Relaxed surfaces of Ni13Ir3 (Amm2)

Miller indices refer to the conventional cell with roughly a = 7.2 Å, b = 7.2 Å, c = 7.2 Å. A slab's termination, or an adsorbate's site, needn't be the most stable one. Unless it was free, the lattice is the bulk crystal's, which may come from another functional.

A (100) slab (6 Ir and 26 Ni atoms, net moment 25 μB), relaxed in r2SCAN with the first 16 atoms held:
32
Lattice="5.0497 0 0 -0.0005 5.0497 0 0 0 26.854" pbc="T T F"
Ni 0.001 2.483 10.732
Ni 2.566 2.483 10.732
Ir 0.001 5.049 10.732
Ni 2.566 5.048 10.732
Ni 1.294 1.244 12.545
Ni 3.794 1.255 12.538
Ir 1.301 3.748 12.55
Ni 3.805 3.756 12.545
Ni 0 0 14.304
Ni 2.573 0 14.304
Ni 0 2.476 14.304
Ni 2.582 2.468 14.304
Ni 1.294 1.244 16.064
Ni 3.794 1.255 16.071
Ir 1.301 3.748 16.059
Ni 3.805 3.756 16.064
Ni 2.585 0.016 7.246
Ni 5.038 0.011 7.246
Ni 2.582 2.467 7.209
Ni 5.034 2.465 7.246
Ni 1.295 1.251 8.913
Ni 3.79 1.259 8.912
Ir 1.296 3.754 8.872
Ni 3.798 3.754 8.913
Ni 0.003 2.481 17.888
Ni 2.555 2.494 17.876
Ir 0.012 5.037 17.905
Ni 2.568 5.046 17.888
Ni 1.309 1.256 19.599
Ni 3.766 1.283 19.623
Ni 3.794 3.74 19.599
Ir 1.328 3.721 19.694

A (311) slab (15 Ir and 65 Ni atoms, net moment 64.3 μB), relaxed in r2SCAN with the first 32 atoms held:
80
Lattice="5.0497 0 0 0.0014 16.7492 0 0 0 26.2146" pbc="T T F"
Ni 0 2.24 11.505
Ni 2.468 2.232 11.508
Ni 3.756 6.443 11.468
Ni 1.256 6.456 11.47
Ni 2.484 10.657 11.485
Ir 5.05 10.657 11.485
Ni 1.246 14.828 11.521
Ir 3.749 14.823 11.529
Ir 3.748 4.139 12.55
Ni 0 0 12.561
Ni 2.476 0 12.561
Ni 1.245 4.148 12.551
Ni 2.484 8.337 12.579
Ni 5.049 8.337 12.579
Ni 1.256 12.564 12.582
Ni 3.757 12.557 12.593
Ni 1.255 1.889 13.624
Ni 3.756 1.876 13.622
Ni 2.483 6.09 13.639
Ir 5.049 6.09 13.639
Ni 1.245 10.261 13.675
Ir 3.749 10.256 13.683
Ni 0.001 14.422 13.659
Ni 2.469 14.414 13.662
Ni 2.483 3.77 14.733
Ni 5.049 3.769 14.733
Ni 1.256 7.996 14.736
Ni 3.756 7.99 14.747
Ni 0.001 12.182 14.715
Ni 2.477 12.182 14.715
Ni 1.246 16.33 14.705
Ir 3.749 16.32 14.704
Ni 2.462 11.353 7.305
Ni 5.041 11.388 7.349
Ni 1.287 15.708 7.315
Ni 3.712 15.722 7.343
Ni 1.24 13.269 8.238
Ir 3.729 13.297 8.155
Ni 2.475 0.794 8.337
Ni 5.028 0.786 8.337
Ni 0.013 9.17 8.333
Ni 2.461 9.165 8.338
Ni 1.252 11.03 9.325
Ni 3.751 11.019 9.334
Ni 2.474 15.214 9.347
Ir 5.043 15.215 9.33
Ni 1.232 2.64 9.407
Ir 3.756 2.658 9.403
Ni 0.028 6.816 9.446
Ni 2.463 6.802 9.41
Ir 3.758 8.677 10.346
Ni 1.249 0.381 10.443
Ni 3.755 0.389 10.447
Ni 2.471 4.559 10.383
Ni 5.045 4.563 10.368
Ni 1.253 8.704 10.408
Ni 2.491 12.91 10.404
Ni 5.033 12.909 10.401
Ni 2.478 1.535 15.793
Ir 5.035 1.53 15.819
Ni 1.253 5.683 15.836
Ni 0.009 9.876 15.84
Ni 3.75 14.045 15.777
Ni 1.248 14.069 15.792
Ir 3.75 5.663 15.915
Ni 2.479 9.86 15.871
Ni 0.011 7.598 16.727
Ni 2.467 7.594 16.718
Ni 1.277 3.431 16.822
Ni 3.734 3.397 16.809
Ni 1.265 11.778 16.821
Ir 3.765 11.758 16.83
Ni 2.495 15.969 16.857
Ni 5.035 15.96 16.884
Ni 1.251 1.083 17.901
Ir 0.003 13.683 17.906
Ni 2.486 13.676 17.905
Ir 3.709 1.122 17.991
Ni 3.749 15.549 18.863
Ni 1.276 15.592 18.898
